Relaxed point defects in Y2Ti3O9 (Pnma)

Each is one defect in a periodic cell, named by the atoms that it adds and removes. Nearby atoms may have rearranged, and its site needn't be the most stable one. Unless it was free, the lattice is the bulk crystal's, which may come from another functional.

One interstitial Ti atom (O72Ti25Y16, charge +4), loosely relaxed in r2SCAN:
113
Lattice="0 7.6131 -5.2654 0 7.6131 5.2654 16.3777 0 0" pbc="T T T"
O 7.176 7.822 -4.289
O 1.551 8.105 -4.198
O 12.409 7.862 -4.113
O 4.23 7.868 -3.837
O 9.729 8.178 -3.753
O 15.34 7.868 -3.642
O 13.847 5.72 -3.212
O 8.361 5.702 -3.104
O 2.766 5.707 -2.973
Ti 13.706 7.642 -2.696
Y 11.285 9.411 -2.725
Y 0.267 9.511 -2.705
Ti 8.117 3.846 -2.634
Ti 2.704 3.86 -2.624
Y 5.104 5.74 -2.556
Y 16.128 5.717 -2.632
Ti 8.186 7.542 -2.641
Ti 2.708 7.565 -2.628
Ti 7.949 11.283 -2.557
O 13.52 9.523 -2.296
O 2.515 9.514 -2.12
O 8.007 9.505 -2.141
O 0.993 4.04 -1.69
O 1.001 7.383 -1.68
O 0.959 11.636 -1.704
O 11.853 11.893 -1.666
O 6.632 4.322 -1.561
O 6.573 11.965 -1.571
O 12.111 4.151 -1.546
O 6.64 7.09 -1.543
O 12.104 7.29 -1.458
O 3.96 4.069 -1.202
O 14.781 4.303 -1.156
O 3.96 7.366 -1.204
O 3.939 11.652 -1.187
O 14.796 7.119 -1.144
O 9.247 11.729 -1.087
O 14.702 11.898 -1.149
O 9.216 4.045 -0.965
O 9.227 7.352 -0.994
O 10.721 1.924 -0.567
O 16.23 1.907 -0.486
O 10.721 9.508 -0.546
O 16.231 9.514 -0.481
O 5.452 1.913 -0.316
O 5.454 9.51 -0.299
Ti 10.979 3.756 -0.232
Y 13.367 5.73 -0.12
Ti 10.938 7.636 -0.065
Y 7.899 13.335 -0.062
Y 13.313 13.336 -0.107
Ti 5.452 0.06 0.019
Y 8.409 1.884 0.036
Ti 0.032 3.802 -0.045
Ti 5.413 3.779 0.016
Y 7.928 5.709 -0.034
Ti 0.01 7.62 -0.032
Ti 5.455 7.666 0.013
Ti 0.029 11.407 -0.04
Ti 10.901 15.143 -0.014
Y 3.049 1.884 0.063
Y 3.055 9.494 0.05
Y 8.419 9.467 0.092
Ti 5.407 11.386 0.056
Ti 10.866 11.469 0.106
O 0.071 5.703 0.428
O 0.069 13.317 0.393
O 10.92 13.324 0.375
O 5.649 13.312 0.537
O 5.679 5.689 0.553
O 10.949 5.678 0.632
O 7.206 11.209 0.948
O 7.22 3.599 0.979
O 7.198 7.765 0.998
O 1.55 3.303 1.062
O 1.555 8.118 1.07
O 1.559 10.927 1.053
O 12.446 11.174 1.063
O 12.339 3.587 1.163
O 12.411 7.884 1.153
O 4.213 3.55 1.433
O 4.222 7.841 1.433
O 4.224 11.141 1.449
O 9.75 8.119 1.538
O 9.757 10.893 1.517
O 15.309 3.549 1.605
O 15.337 7.854 1.624
O 15.35 11.173 1.611
O 9.84 3.397 1.664
O 13.817 5.718 2.057
O 8.691 5.661 2.208
O 2.74 5.709 2.32
Ti 10.52 4.977 2.353
Y 11.27 9.452 2.493
Ti 13.717 3.724 2.554
Ti 2.702 3.852 2.642
Ti 2.693 7.579 2.64
Ti 13.689 7.657 2.58
Y 0.261 9.513 2.556
Ti 13.733 11.352 2.555
Y 16.098 5.717 2.661
Y 5.047 5.756 2.705
Ti 8.165 7.693 2.667
O 13.541 9.525 2.949
O 8.034 9.517 3.08
O 2.512 9.524 3.152
O 0.977 7.395 3.577
O 6.638 7.065 3.689
O 12.031 7.28 3.742
O 14.759 7.123 4.135
O 3.948 7.386 4.065
O 9.197 7.394 4.288
Ti 0.003 7.63 5.224

One interstitial Ti atom (O72Ti25Y16, charge +3, atomic moments summing to 0.9 μB), loosely relaxed in r2SCAN:
113
Lattice="0 7.6131 -5.2654 0 7.6131 5.2654 16.3777 0 0" pbc="T T T"
O 7.176 7.831 -4.302
O 1.55 8.106 -4.194
O 12.418 7.866 -4.122
O 4.228 7.865 -3.837
O 9.734 8.158 -3.749
O 15.339 7.861 -3.634
O 13.834 5.712 -3.196
O 8.349 5.704 -3.103
O 2.76 5.705 -2.98
Ti 13.688 7.648 -2.692
Y 11.266 9.447 -2.733
Y 0.264 9.508 -2.703
Ti 8.122 3.833 -2.635
Ti 2.701 3.859 -2.627
Y 5.102 5.731 -2.564
Y 16.116 5.714 -2.626
Ti 2.701 7.559 -2.629
Ti 8.185 7.556 -2.648
Ti 8.012 11.304 -2.593
O 13.535 9.52 -2.292
O 8.019 9.514 -2.152
O 2.515 9.512 -2.113
O 0.994 4.041 -1.683
O 0.998 7.378 -1.674
O 0.97 11.637 -1.693
O 6.624 4.32 -1.566
O 6.627 7.092 -1.55
O 11.909 11.844 -1.64
O 6.601 11.957 -1.582
O 12.108 4.115 -1.519
O 12.11 7.31 -1.466
O 3.956 4.07 -1.205
O 3.954 7.355 -1.206
O 3.945 11.659 -1.196
O 14.788 4.301 -1.141
O 14.792 7.113 -1.135
O 9.265 11.75 -1.083
O 14.726 11.9 -1.137
O 9.208 4.039 -0.978
O 9.215 7.363 -0.999
O 10.725 1.913 -0.553
O 10.714 9.515 -0.554
O 16.227 1.904 -0.482
O 16.223 9.511 -0.478
O 5.429 1.91 -0.33
O 5.435 9.508 -0.318
Ti 10.947 3.791 -0.152
Y 13.342 5.714 -0.122
Ti 10.927 7.605 -0.064
Y 7.907 13.329 -0.065
Y 13.316 13.323 -0.102
Ti 5.452 0.065 0.016
Y 8.443 1.895 0.041
Ti 0.025 3.813 -0.033
Ti 5.417 3.773 0.015
Y 7.926 5.709 -0.046
Ti 16.374 7.621 -0.028
Ti 5.451 7.665 0.004
Ti 0.005 11.413 -0.031
Ti 5.42 11.377 0.04
Ti 10.905 15.148 -0.016
Y 3.048 1.881 0.065
Y 3.05 9.499 0.058
Y 8.438 9.474 0.081
Ti 10.881 11.456 0.088
O 0.087 5.701 0.438
O 0.072 13.316 0.404
O 10.942 13.317 0.367
O 10.969 5.7 0.534
O 5.652 13.312 0.526
O 5.677 5.692 0.551
O 7.202 11.201 0.94
O 7.209 3.589 0.967
O 7.189 7.79 0.985
O 1.554 3.297 1.066
O 12.408 3.567 1.141
O 1.551 8.118 1.073
O 1.556 10.921 1.061
O 12.446 11.163 1.092
O 12.413 7.896 1.155
O 4.213 3.544 1.43
O 4.218 7.849 1.428
O 4.226 11.146 1.439
O 9.762 8.108 1.542
O 9.752 10.896 1.515
O 9.845 3.401 1.629
O 15.331 3.553 1.62
O 15.337 7.851 1.63
O 15.345 11.174 1.622
O 13.812 5.718 2.057
O 8.629 5.697 2.175
O 2.741 5.706 2.308
Ti 10.54 5.113 2.45
Ti 13.706 3.72 2.55
Y 11.255 9.479 2.516
Ti 2.698 3.856 2.642
Ti 2.695 7.571 2.637
Ti 13.668 7.659 2.574
Y 0.255 9.515 2.558
Ti 13.706 11.351 2.587
Y 5.055 5.741 2.705
Y 16.087 5.713 2.668
Ti 8.154 7.676 2.651
O 13.547 9.516 2.967
O 8.041 9.518 3.082
O 2.512 9.52 3.154
O 0.978 7.389 3.584
O 6.631 7.073 3.687
O 12.019 7.235 3.721
O 14.758 7.12 4.143
O 3.946 7.374 4.062
O 9.203 7.38 4.276
Ti 16.364 7.632 5.226

O in place of one Y atom (O73Ti24Y15, charge +1), loosely relaxed in r2SCAN:
112
Lattice="0 7.6131 -5.2654 0 7.6131 5.2654 16.3777 0 0" pbc="T T T"
O 7.181 7.824 -4.286
O 1.601 8.38 -4.204
O 12.436 7.866 -4.111
O 4.353 7.744 -3.662
O 9.773 8.126 -3.745
O 15.42 7.857 -3.633
O 13.873 5.724 -3.214
O 8.332 5.711 -3.096
O 2.712 5.752 -2.905
Ti 8.16 7.62 -2.661
Ti 13.665 7.644 -2.653
Y 11.267 9.519 -2.732
Ti 13.67 11.385 -2.652
Ti 8.161 3.827 -2.617
Y 5.14 5.707 -2.583
Y 16.162 5.721 -2.621
Ti 2.734 3.867 -2.491
Ti 2.829 7.636 -2.517
Y 0.174 9.518 -2.514
Ti 2.827 11.411 -2.524
O 13.666 9.516 -2.347
O 8.059 9.515 -2.18
O 2.528 9.514 -1.957
O 1.001 7.425 -1.723
O 1.001 11.611 -1.723
O 1.009 3.97 -1.65
O 6.641 4.299 -1.552
O 12.153 4.041 -1.488
O 6.614 7.122 -1.541
O 12.159 7.382 -1.488
O 12.159 11.652 -1.488
O 6.613 11.911 -1.542
O 3.997 4.19 -1.17
O 14.772 4.335 -1.107
O 14.825 7.086 -1.128
O 3.946 7.355 -1.101
O 3.943 11.658 -1.096
O 14.824 11.944 -1.127
O 9.215 4.037 -0.993
O 9.202 7.37 -0.991
O 9.2 11.664 -0.988
O 10.713 1.905 -0.56
O 16.076 1.904 -0.562
O 10.72 9.518 -0.572
O 5.58 1.907 -0.336
O 16.239 9.512 -0.348
O 5.385 9.514 -0.236
Ti 16.213 3.777 -0.09
Y 7.911 5.686 -0.056
Y 13.276 5.742 -0.107
Y 13.275 13.294 -0.106
Y 7.907 13.353 -0.057
Y 8.396 1.903 0.028
Ti 5.373 3.686 0.038
Ti 10.892 3.839 -0.024
Ti 0.06 7.583 0
Ti 10.84 7.559 -0.036
Y 8.461 9.517 0.047
Ti 0.063 11.486 0.005
Ti 10.84 11.474 -0.039
Ti 5.367 0.127 0.056
Ti 5.512 7.628 0.051
Ti 5.515 11.398 0.055
O 10.972 5.707 0.288
Y 3.102 9.515 0.261
O 10.971 13.328 0.286
O 0.182 5.648 0.413
O 0.184 13.378 0.413
O 2.256 1.901 0.507
O 5.691 5.721 0.522
O 5.686 13.315 0.512
O 7.183 3.597 0.978
O 7.206 7.847 0.962
O 7.207 11.188 0.963
O 1.61 3.038 1.064
O 12.452 7.838 1.124
O 1.583 8.029 1.064
O 1.585 10.999 1.058
O 12.451 11.199 1.125
O 12.435 3.557 1.156
O 9.771 3.295 1.521
O 4.264 7.769 1.506
O 9.801 8.118 1.507
O 9.8 10.918 1.509
O 4.267 11.259 1.504
O 15.417 3.561 1.631
O 4.344 3.693 1.594
O 15.391 11.239 1.647
O 15.393 7.796 1.651
O 13.873 5.7 2.052
O 8.331 5.709 2.172
O 2.717 5.669 2.376
Ti 13.644 7.659 2.537
Y 0.307 9.523 2.477
Y 11.245 9.518 2.543
Ti 13.646 11.372 2.538
Ti 8.16 3.807 2.602
Y 16.162 5.704 2.64
Y 5.139 5.716 2.692
Ti 8.154 7.603 2.651
Ti 2.741 7.589 2.795
O 2.628 9.517 2.901
O 13.604 9.518 2.882
O 8.09 9.518 3.051
O 1.009 7.451 3.62
O 6.641 7.127 3.71
O 12.154 7.38 3.779
O 3.997 7.236 4.104
O 14.774 7.085 4.159
O 9.215 7.384 4.27
Ti 10.889 7.582 5.241
Ti 16.207 7.672 5.171

O in place of one Y atom (O73Ti24Y15, charge -1), loosely relaxed in r2SCAN:
112
Lattice="0 7.6131 -5.2654 0 7.6131 5.2654 16.3777 0 0" pbc="T T T"
O 7.186 7.833 -4.298
O 1.598 8.361 -4.185
O 12.436 7.885 -4.104
O 9.771 8.133 -3.758
O 4.354 7.753 -3.665
O 15.409 7.873 -3.621
O 13.875 5.722 -3.219
O 8.344 5.711 -3.112
O 2.715 5.753 -2.897
Y 11.258 9.518 -2.753
Ti 8.149 7.627 -2.662
Ti 13.66 7.653 -2.655
Ti 8.155 3.84 -2.635
Y 5.129 5.707 -2.58
Y 16.159 5.704 -2.619
Ti 2.741 3.864 -2.482
Ti 2.826 7.638 -2.524
Y 0.206 9.512 -2.529
Ti 2.821 11.419 -2.53
O 13.638 9.519 -2.316
O 8.059 9.514 -2.184
O 2.535 9.513 -1.927
O 0.989 7.418 -1.709
O 0.995 11.614 -1.709
O 1.011 3.971 -1.639
O 6.642 4.298 -1.57
O 6.621 7.115 -1.558
O 6.623 11.924 -1.557
O 12.151 4.074 -1.479
O 12.157 7.352 -1.479
O 12.157 11.686 -1.477
O 3.992 4.195 -1.165
O 14.783 4.336 -1.097
O 14.825 7.087 -1.126
O 3.945 7.335 -1.104
O 3.944 11.692 -1.105
O 14.821 11.956 -1.116
O 9.214 4.045 -1
O 9.207 7.365 -1
O 9.207 11.67 -0.996
O 10.714 1.907 -0.582
O 16.065 1.909 -0.555
O 10.724 9.518 -0.589
O 16.223 9.537 -0.361
O 5.57 1.906 -0.342
O 5.394 9.518 -0.265
Ti 16.224 3.715 -0.081
Y 7.896 5.689 -0.067
Y 13.287 5.74 -0.111
Ti 10.858 7.556 -0.051
Ti 10.858 11.482 -0.05
Y 13.286 13.307 -0.111
Y 7.902 13.354 -0.067
Y 8.405 1.907 0.023
Ti 10.9 3.848 -0.044
Ti 0.071 7.521 0.021
Y 8.466 9.521 0.039
Ti 0.04 11.41 -0.003
Ti 5.357 0.131 0.061
Ti 5.35 3.685 0.058
Ti 5.485 7.644 0.061
Ti 5.487 11.398 0.058
O 10.978 5.708 0.312
Y 3.111 9.527 0.293
O 10.977 13.329 0.308
O 0.186 5.663 0.434
O 0.179 13.4 0.426
O 2.251 1.901 0.498
O 5.695 5.715 0.522
O 5.697 13.32 0.521
O 7.189 3.592 0.969
O 7.211 7.846 0.952
O 1.58 8.042 1.044
O 7.213 11.19 0.951
O 1.593 3.051 1.087
O 12.451 7.86 1.135
O 1.578 11.013 1.059
O 12.45 11.174 1.137
O 12.439 3.539 1.162
O 9.771 3.292 1.509
O 4.289 7.788 1.508
O 9.797 8.122 1.497
O 9.797 10.91 1.5
O 4.291 11.247 1.506
O 15.41 3.558 1.645
O 4.353 3.667 1.597
O 15.391 7.812 1.657
O 15.389 11.226 1.664
O 13.876 5.703 2.049
O 8.343 5.709 2.155
O 2.718 5.669 2.365
Ti 13.642 7.668 2.547
Y 0.32 9.512 2.501
Y 11.243 9.516 2.52
Ti 13.638 11.375 2.546
Ti 8.157 3.823 2.596
Ti 13.652 3.77 2.603
Ti 8.15 7.613 2.642
Y 5.127 5.709 2.684
Y 16.158 5.701 2.662
Ti 2.752 7.586 2.795
O 2.627 9.516 2.868
O 13.585 9.52 2.912
O 8.081 9.516 3.049
O 1.01 7.458 3.617
O 6.638 7.126 3.695
O 12.153 7.352 3.787
O 3.992 7.228 4.104
O 14.786 7.094 4.161
O 9.216 7.38 4.261
Ti 10.902 7.582 5.226
Ti 16.244 7.62 5.207

O in place of one Y atom (O73Ti24Y15, charge -3), loosely relaxed in r2SCAN:
112
Lattice="0 7.6131 -5.2654 0 7.6131 5.2654 16.3777 0 0" pbc="T T T"
O 7.197 7.789 -4.273
O 12.404 7.907 -4.06
O 1.496 8.096 -4.097
O 4.372 7.797 -3.722
O 9.757 8.136 -3.726
O 15.327 7.892 -3.611
O 13.827 5.728 -3.186
O 8.366 5.7 -3.071
O 2.756 5.807 -2.982
Ti 2.771 7.751 -2.771
Y 11.235 9.513 -2.715
Ti 13.641 11.374 -2.655
Ti 2.689 4.032 -2.608
Y 16.086 5.759 -2.56
Ti 8.17 7.61 -2.637
Ti 13.655 7.684 -2.63
Y 0.252 9.532 -2.631
Y 5.126 5.783 -2.531
O 8.065 9.511 -2.168
O 13.571 9.529 -2.247
O 2.505 9.529 -2.041
O 1.002 4.098 -1.648
O 6.627 4.311 -1.561
O 0.998 7.404 -1.622
O 1.001 11.658 -1.61
O 6.631 7.14 -1.54
O 6.648 11.913 -1.525
O 12.129 4.076 -1.43
O 12.128 7.338 -1.433
O 12.144 11.713 -1.425
O 3.99 4.183 -1.25
O 3.973 11.614 -1.178
O 14.782 4.339 -1.092
O 14.781 7.115 -1.103
O 3.937 7.416 -1.13
O 14.8 11.944 -1.081
O 9.195 4.051 -0.953
O 9.21 7.363 -0.962
O 9.22 11.659 -0.973
O 10.692 1.909 -0.556
O 16.2 1.92 -0.49
O 10.72 9.518 -0.547
O 5.713 1.868 -0.379
O 16.227 9.537 -0.41
O 5.411 9.515 -0.24
Y 7.864 5.702 -0.059
Y 13.325 5.728 -0.085
Y 13.312 13.344 -0.087
Ti 0.047 0.06 0.013
Ti 5.396 0.069 -0.024
Ti 5.339 3.643 -0.047
Ti 0.06 3.788 0.025
Ti 10.876 3.859 -0.025
Ti 0.096 7.61 0.01
Ti 5.393 7.648 0.046
Ti 10.89 7.551 -0.005
Ti 5.406 11.406 0.028
Ti 0.009 11.461 -0.006
Ti 10.899 11.48 -0.002
Y 7.918 13.315 -0.032
Ti 10.887 15.19 -0.016
Y 8.365 1.905 0.053
Y 8.449 9.51 0.059
Y 3.055 9.521 0.152
O 10.989 5.706 0.371
O 10.975 13.332 0.365
O 0.1 5.711 0.472
O 5.641 5.723 0.47
O 0.122 13.345 0.481
O 5.732 13.293 0.598
O 7.158 3.622 1
O 7.194 7.828 0.989
O 7.212 11.173 0.986
O 1.556 8.1 1.096
O 1.564 10.943 1.123
O 1.484 3.365 1.163
O 12.405 3.523 1.209
O 12.43 7.886 1.202
O 12.422 11.152 1.206
O 9.753 3.282 1.541
O 4.343 3.637 1.509
O 9.781 8.128 1.541
O 9.778 10.904 1.545
O 4.209 11.214 1.457
O 4.247 7.863 1.559
O 15.328 3.557 1.661
O 15.346 7.849 1.674
O 15.349 11.211 1.677
O 13.84 5.709 2.091
O 8.353 5.702 2.158
O 2.755 5.68 2.343
Ti 2.735 3.849 2.52
Y 11.256 9.517 2.545
Ti 8.175 3.816 2.615
Y 5.164 5.6 2.647
Ti 8.158 7.603 2.636
Ti 13.677 7.67 2.62
Y 0.216 9.524 2.559
Ti 8.149 11.422 2.625
Ti 13.667 11.385 2.634
Y 16.127 5.718 2.693
Ti 2.827 7.603 2.899
O 2.491 9.612 2.942
O 13.606 9.526 2.989
O 8.078 9.507 3.092
O 0.995 7.391 3.609
O 6.665 7.076 3.716
O 12.141 7.358 3.836
O 4.12 6.894 4.122
O 3.05 9.029 4.147
O 14.801 7.102 4.181
O 9.214 7.365 4.296

O in place of one Y atom (O73Ti24Y15, charge -5), loosely relaxed in r2SCAN:
112
Lattice="0 7.6131 -5.2654 0 7.6131 5.2654 16.3777 0 0" pbc="T T T"
Ti 0.041 7.648 -5.238
O 7.127 7.826 -4.234
O 12.408 7.902 -4.082
O 1.502 8.04 -4.121
O 9.748 8.134 -3.735
O 4.412 7.638 -3.573
O 15.332 7.884 -3.601
O 13.846 5.719 -3.201
O 8.352 5.72 -3.123
O 2.704 5.707 -2.922
Ti 2.775 7.603 -2.757
Ti 8.126 7.613 -2.665
Y 0.299 9.521 -2.662
Y 11.226 9.517 -2.744
Y 5.105 5.693 -2.593
Y 16.116 5.713 -2.566
Ti 13.645 7.669 -2.648
Ti 13.644 11.366 -2.647
Ti 2.752 3.804 -2.508
O 13.547 9.518 -2.263
O 2.515 9.517 -2.09
O 8.059 9.517 -2.139
O 0.982 4.015 -1.648
O 6.642 4.308 -1.602
O 6.595 7.108 -1.552
O 0.968 7.392 -1.629
O 0.97 11.647 -1.627
O 6.595 11.927 -1.553
O 12.12 4.087 -1.455
O 12.127 7.32 -1.461
O 12.127 11.715 -1.46
O 4.002 4.198 -1.204
O 14.78 4.327 -1.101
O 14.769 7.097 -1.105
O 3.859 7.388 -1.082
O 3.858 11.647 -1.082
O 14.768 11.937 -1.104
O 9.192 4.059 -0.961
O 9.19 7.332 -0.967
O 9.189 11.703 -0.965
O 6.254 1.903 -0.641
O 10.718 1.905 -0.57
O 10.708 9.518 -0.586
O 16.176 1.905 -0.454
O 16.185 9.518 -0.466
O 5.388 9.519 -0.287
Y 7.798 5.674 -0.059
Y 13.31 5.709 -0.099
Y 13.31 13.329 -0.1
Y 7.799 13.363 -0.059
Ti 5.229 0.45 -0.011
Y 8.392 1.904 0.022
Ti 5.222 3.352 -0.01
Ti 0.041 3.779 0.029
Ti 10.875 3.858 -0.04
Ti 10.856 7.534 -0.038
Ti 0.036 7.62 -0.011
Ti 5.367 7.621 -0.012
Ti 0.036 11.422 -0.009
Ti 5.367 11.414 -0.013
Ti 10.856 11.5 -0.037
O 4.087 1.903 0.143
Y 3.053 9.518 0.097
Y 8.455 9.518 0.068
O 11.005 5.7 0.361
O 11.004 13.336 0.361
O 0.084 5.71 0.469
O 5.644 5.798 0.528
O 5.642 13.243 0.523
O 0.084 13.325 0.47
O 7.129 3.595 1.03
O 7.2 7.861 0.969
O 7.2 11.178 0.969
O 1.502 3.384 1.145
O 1.533 8.106 1.067
O 1.534 10.931 1.066
O 12.407 3.521 1.186
O 12.442 7.882 1.17
O 12.441 11.155 1.171
O 9.747 3.286 1.532
O 4.216 7.886 1.511
O 9.815 8.104 1.501
O 9.814 10.929 1.501
O 4.218 11.154 1.512
O 15.33 3.539 1.662
O 4.412 3.782 1.693
O 15.346 7.871 1.676
O 15.344 11.166 1.674
O 8.351 5.702 2.143
O 13.846 5.706 2.065
O 2.708 5.716 2.342
Ti 2.773 3.824 2.509
Y 11.232 9.518 2.514
Ti 8.126 3.812 2.598
Ti 8.122 7.601 2.608
Ti 13.662 7.672 2.598
Y 0.28 9.521 2.593
Ti 8.122 11.438 2.609
Ti 13.662 11.364 2.598
Y 5.103 5.728 2.675
Y 16.116 5.707 2.699
Ti 2.755 7.624 2.759
O 2.527 9.518 3.014
O 8.232 9.517 2.989
O 13.553 9.518 2.995
O 0.981 7.409 3.615
O 6.642 7.115 3.664
O 12.12 7.335 3.811
O 4.003 7.222 4.061
O 14.782 7.095 4.163
O 9.194 7.363 4.302
Ti 10.875 7.563 5.225

O in place of one Y atom (O73Ti24Y15, charge -2, atomic moments summing to 0.9 μB), loosely relaxed in r2SCAN:
112
Lattice="0 7.6131 -5.2654 0 7.6131 5.2654 16.3777 0 0" pbc="T T T"
Ti 0.015 7.649 -5.228
O 7.182 7.818 -4.284
O 12.408 7.9 -4.056
O 1.49 8.103 -4.096
O 4.361 7.802 -3.754
O 9.759 8.13 -3.727
O 15.336 7.883 -3.605
O 13.843 5.723 -3.175
O 8.345 5.708 -3.082
O 2.754 5.812 -3.023
Ti 2.78 7.743 -2.782
Y 11.231 9.519 -2.716
Ti 13.632 11.371 -2.656
Ti 2.697 4.058 -2.633
Ti 8.178 7.614 -2.637
Ti 13.642 7.676 -2.626
Y 0.24 9.529 -2.625
Y 16.095 5.749 -2.544
Y 5.151 5.801 -2.54
O 13.582 9.523 -2.256
O 8.067 9.512 -2.173
O 2.517 9.545 -2.067
O 1.024 4.06 -1.644
O 6.627 4.321 -1.561
O 1.022 7.408 -1.613
O 1.021 11.659 -1.597
O 6.633 7.148 -1.532
O 6.648 11.901 -1.521
O 12.143 4.078 -1.428
O 12.139 7.339 -1.428
O 12.149 11.704 -1.424
O 3.993 4.224 -1.258
O 3.943 7.413 -1.162
O 3.967 11.656 -1.184
O 14.8 4.336 -1.083
O 14.801 7.12 -1.09
O 14.814 11.933 -1.072
O 9.198 4.052 -0.963
O 9.21 7.365 -0.968
O 9.217 11.659 -0.974
O 2.849 1.526 -0.885
O 10.703 1.908 -0.555
O 16.205 1.914 -0.496
O 10.722 9.516 -0.543
O 5.605 1.885 -0.427
O 16.255 9.534 -0.396
O 5.407 9.522 -0.268
Ti 5.344 3.676 -0.067
Y 7.867 5.705 -0.062
Y 13.327 5.725 -0.08
Y 13.311 13.332 -0.078
Ti 5.426 0.094 -0.026
Y 8.403 1.907 0.049
Ti 0.038 3.769 0.021
Ti 10.879 3.866 -0.032
Ti 0.088 7.593 0.012
Ti 10.889 7.554 -0.001
Ti 5.398 11.398 0.025
Ti 0.01 11.453 -0.009
Ti 10.891 11.48 -0.006
Y 7.91 13.318 -0.042
Ti 10.892 15.184 -0.022
Ti 5.389 7.661 0.051
Y 3.053 9.503 0.112
Y 8.443 9.512 0.053
O 10.989 5.707 0.364
O 10.975 13.33 0.359
O 0.13 5.711 0.47
O 5.641 5.732 0.479
O 0.145 13.341 0.494
O 5.697 13.29 0.571
O 7.157 3.6 0.99
O 7.181 7.839 0.991
O 7.199 11.175 0.985
O 1.566 8.121 1.147
O 1.484 3.362 1.174
O 12.412 3.526 1.206
O 12.431 7.881 1.203
O 1.58 10.892 1.163
O 12.429 11.157 1.205
O 9.757 3.29 1.536
O 4.337 3.651 1.503
O 4.209 7.889 1.52
O 9.778 8.128 1.543
O 9.775 10.906 1.544
O 4.193 11.165 1.459
O 15.335 3.559 1.667
O 15.356 7.843 1.676
O 15.363 11.204 1.684
O 13.847 5.706 2.098
O 8.338 5.701 2.158
O 2.73 5.693 2.292
Ti 2.757 3.786 2.5
Y 0.214 9.515 2.542
Y 11.261 9.521 2.545
Ti 8.174 3.811 2.607
Ti 8.166 7.609 2.629
Ti 13.674 7.669 2.625
Ti 8.153 11.422 2.615
Ti 13.668 11.38 2.629
Y 5.191 5.604 2.657
Y 16.12 5.7 2.693
Ti 2.763 7.455 2.835
O 13.611 9.522 2.986
O 8.063 9.511 3.093
O 2.63 9.579 3.142
O 1.001 7.387 3.618
O 6.669 7.075 3.719
O 12.149 7.353 3.838
O 4.114 7.016 4.046
O 14.807 7.093 4.187
O 9.217 7.366 4.29

O in place of one Y atom (O73Ti24Y15, charge -4, atomic moments summing to 0.9 μB), loosely relaxed in r2SCAN:
112
Lattice="0 7.6131 -5.2654 0 7.6131 5.2654 16.3777 0 0" pbc="T T T"
Ti 0.036 7.656 -5.235
O 7.116 7.862 -4.274
O 12.391 7.895 -4.07
O 1.501 8.052 -4.121
O 9.725 8.139 -3.743
O 4.374 7.622 -3.621
O 15.324 7.884 -3.6
O 13.841 5.715 -3.196
O 8.333 5.726 -3.122
O 2.688 5.707 -2.911
Ti 2.748 7.598 -2.752
Ti 8.137 7.627 -2.653
Y 0.292 9.518 -2.652
Y 11.222 9.517 -2.743
Y 5.104 5.706 -2.594
Y 16.122 5.715 -2.562
Ti 13.649 7.668 -2.642
Ti 13.648 11.366 -2.641
Ti 2.76 3.807 -2.487
O 13.541 9.518 -2.261
O 2.517 9.517 -2.074
O 8.041 9.517 -2.145
O 0.984 4.008 -1.643
O 6.644 4.331 -1.569
O 6.599 7.12 -1.565
O 0.968 7.397 -1.623
O 0.968 11.639 -1.623
O 6.599 11.917 -1.566
O 12.121 7.32 -1.451
O 12.12 11.715 -1.45
O 12.116 4.084 -1.447
O 4.01 4.226 -1.191
O 14.777 4.326 -1.1
O 14.766 7.098 -1.101
O 3.887 7.38 -1.105
O 3.885 11.655 -1.103
O 14.766 11.935 -1.102
O 9.191 4.061 -0.972
O 9.187 7.355 -0.988
O 9.185 11.682 -0.986
O 6.084 1.906 -0.83
O 10.702 1.905 -0.567
O 10.7 9.519 -0.578
O 16.166 1.904 -0.454
O 16.191 9.517 -0.45
O 5.38 9.518 -0.273
Y 7.839 5.697 -0.068
Y 13.309 5.707 -0.095
Y 7.838 13.34 -0.067
Y 13.31 13.329 -0.095
Ti 5.329 0.277 -0.006
Y 8.384 1.906 -0.005
Ti 5.332 3.534 -0.005
Ti 0.037 3.772 0.032
Ti 10.879 3.857 -0.038
Ti 10.876 7.546 -0.028
Ti 0.037 7.615 0.002
Ti 5.374 7.621 -0.012
Ti 0.038 11.426 0.004
Ti 5.374 11.416 -0.012
Ti 10.876 11.488 -0.027
O 4.333 1.905 0.132
Y 3.047 9.518 0.117
Y 8.445 9.519 0.076
O 10.974 5.705 0.357
O 10.975 13.33 0.357
O 0.079 5.705 0.47
O 5.666 5.753 0.511
O 0.079 13.329 0.47
O 5.665 13.283 0.51
O 7.118 3.561 0.991
O 7.194 7.842 0.97
O 7.194 11.194 0.97
O 1.5 3.372 1.146
O 1.537 8.101 1.075
O 1.537 10.935 1.075
O 12.39 3.528 1.197
O 12.424 7.879 1.18
O 12.422 11.156 1.181
O 9.725 3.282 1.525
O 4.225 7.84 1.507
O 9.788 8.108 1.508
O 9.787 10.925 1.51
O 4.226 11.195 1.508
O 4.376 3.8 1.645
O 15.323 3.538 1.664
O 15.344 7.871 1.682
O 15.343 11.165 1.681
O 8.334 5.695 2.142
O 13.841 5.707 2.07
O 2.69 5.715 2.355
Ti 2.75 3.828 2.515
Y 11.231 9.518 2.522
Ti 8.138 3.803 2.611
Ti 8.129 7.595 2.611
Ti 13.67 7.67 2.608
Y 0.293 9.519 2.598
Ti 8.13 11.447 2.61
Ti 13.67 11.364 2.609
Y 5.1 5.717 2.673
Y 16.122 5.709 2.703
Ti 2.759 7.621 2.779
O 2.552 9.518 3.013
O 8.173 9.517 3.008
O 13.547 9.517 2.994
O 0.983 7.415 3.623
O 6.645 7.093 3.696
O 12.118 7.337 3.818
O 4.009 7.198 4.075
O 14.778 7.095 4.166
O 9.193 7.36 4.292
Ti 10.879 7.563 5.226
